Relaxed structures: Fm-3m LuN(100) on I-42d AgGaS2(110)

8 cells of LuN(100) on 2 of AgGaS2(110), with [01-1] along [1-11]; the film is strained by −1.5% and −4.6% in the plane and +1.1% along its normal. The learned potential PET-MAD placed the film on the substrate, for up to three pairs of terminations. DFT then relaxed up to 6 Å on each side of the interface, with the rest of the substrate held and the rest of the film rigid, and the same atoms of each slab alone.

The strained slab of Fm-3m LuN(100) alone (80 Lu and 80 N atoms), relaxed in r2SCAN+rVV10:
160
Lattice="6.56 0 0 -3.0938 12.75 0 0 0 34.56" pbc="T T F"
N 1.139 0.432 6.642
N 4.419 0.432 6.642
Lu -0.478 2.026 6.607
Lu 2.802 2.026 6.607
N 1.186 3.62 6.642
N 4.466 3.62 6.642
Lu -0.431 5.213 6.607
Lu 2.849 5.213 6.607
N 1.232 6.807 6.642
N 4.512 6.807 6.642
Lu -0.385 8.401 6.607
Lu 2.896 8.401 6.607
N -2.001 9.995 6.642
N 1.279 9.995 6.642
Lu -0.338 11.588 6.607
Lu 2.942 11.588 6.607
Lu 1.139 0.432 8.943
Lu 4.419 0.432 8.943
N -0.478 2.026 8.928
N 2.803 2.026 8.928
Lu 1.186 3.619 8.943
Lu 4.465 3.619 8.943
N -0.431 5.214 8.928
N 2.849 5.214 8.928
Lu 1.232 6.807 8.943
Lu 4.512 6.807 8.943
N -0.384 8.401 8.928
N 2.896 8.401 8.928
Lu -2.001 9.994 8.943
Lu 1.279 9.994 8.943
N -0.338 11.589 8.928
N 2.942 11.589 8.928
N 1.139 0.432 11.322
N 4.419 0.432 11.322
Lu -0.478 2.026 11.322
Lu 2.802 2.026 11.322
N 1.186 3.62 11.322
N 4.466 3.62 11.322
Lu -0.431 5.213 11.322
Lu 2.849 5.213 11.322
N 1.232 6.807 11.322
N 4.512 6.807 11.322
Lu -0.385 8.401 11.322
Lu 2.896 8.401 11.322
N -2.001 9.995 11.322
N 1.279 9.995 11.322
Lu -0.338 11.588 11.322
Lu 2.942 11.588 11.322
Lu 1.139 0.432 13.706
Lu 4.419 0.432 13.706
N -0.478 2.026 13.706
N 2.802 2.026 13.706
Lu 1.186 3.62 13.706
Lu 4.466 3.62 13.706
N -0.431 5.213 13.706
N 2.849 5.213 13.706
Lu 1.232 6.807 13.706
Lu 4.512 6.807 13.706
N -0.385 8.401 13.706
N 2.896 8.401 13.706
Lu -2.001 9.995 13.706
Lu 1.279 9.995 13.706
N -0.338 11.588 13.706
N 2.942 11.588 13.706
N 1.139 0.432 16.089
N 4.419 0.432 16.089
Lu -0.478 2.026 16.089
Lu 2.802 2.026 16.089
N 1.186 3.62 16.089
N 4.466 3.62 16.089
Lu -0.431 5.213 16.089
Lu 2.849 5.213 16.089
N 1.232 6.807 16.089
N 4.512 6.807 16.089
Lu -0.385 8.401 16.089
Lu 2.896 8.401 16.089
N -2.001 9.995 16.089
N 1.279 9.995 16.089
Lu -0.338 11.588 16.089
Lu 2.942 11.588 16.089
Lu 1.139 0.432 18.472
Lu 4.419 0.432 18.472
N -0.478 2.026 18.472
N 2.802 2.026 18.472
Lu 1.186 3.62 18.472
Lu 4.466 3.62 18.472
N -0.431 5.213 18.472
N 2.849 5.213 18.472
Lu 1.232 6.807 18.472
Lu 4.512 6.807 18.472
N -0.385 8.401 18.472
N 2.896 8.401 18.472
Lu -2.001 9.995 18.472
Lu 1.279 9.995 18.472
N -0.338 11.588 18.472
N 2.942 11.588 18.472
N 1.139 0.432 20.855
N 4.419 0.432 20.855
Lu -0.478 2.026 20.855
Lu 2.802 2.026 20.855
N 1.186 3.62 20.855
N 4.466 3.62 20.855
Lu -0.431 5.213 20.855
Lu 2.849 5.213 20.855
N 1.232 6.807 20.855
N 4.512 6.807 20.855
Lu -0.385 8.401 20.855
Lu 2.896 8.401 20.855
N -2.001 9.995 20.855
N 1.279 9.995 20.855
Lu -0.338 11.588 20.855
Lu 2.942 11.588 20.855
Lu 1.139 0.432 23.238
Lu 4.419 0.432 23.238
N -0.478 2.026 23.238
N 2.802 2.026 23.238
Lu 1.186 3.62 23.238
Lu 4.466 3.62 23.238
N -0.431 5.213 23.238
N 2.849 5.213 23.238
Lu 1.232 6.807 23.238
Lu 4.512 6.807 23.238
N -0.385 8.401 23.238
N 2.896 8.401 23.238
Lu -2.001 9.995 23.238
Lu 1.279 9.995 23.238
N -0.338 11.588 23.238
N 2.942 11.588 23.238
N 1.14 0.434 25.616
N 4.42 0.434 25.616
Lu -0.476 2.026 25.601
Lu 2.804 2.026 25.601
N 1.186 3.622 25.616
N 4.466 3.622 25.616
Lu -0.43 5.213 25.601
Lu 2.85 5.213 25.601
N 1.233 6.809 25.616
N 4.513 6.809 25.616
Lu -0.383 8.401 25.601
Lu 2.897 8.401 25.601
N -2.001 9.997 25.616
N 1.279 9.997 25.616
Lu -0.337 11.588 25.601
Lu 2.943 11.588 25.601
Lu 1.14 0.433 27.935
Lu 4.42 0.433 27.935
N -0.475 2.028 27.922
N 2.805 2.028 27.922
Lu 1.187 3.62 27.935
Lu 4.467 3.62 27.935
N -0.429 5.215 27.922
N 2.851 5.215 27.922
Lu 1.234 6.808 27.935
Lu 4.513 6.808 27.935
N -0.382 8.403 27.922
N 2.898 8.403 27.922
Lu -2 9.995 27.935
Lu 1.28 9.995 27.935
N -0.336 11.59 27.922
N 2.944 11.59 27.922
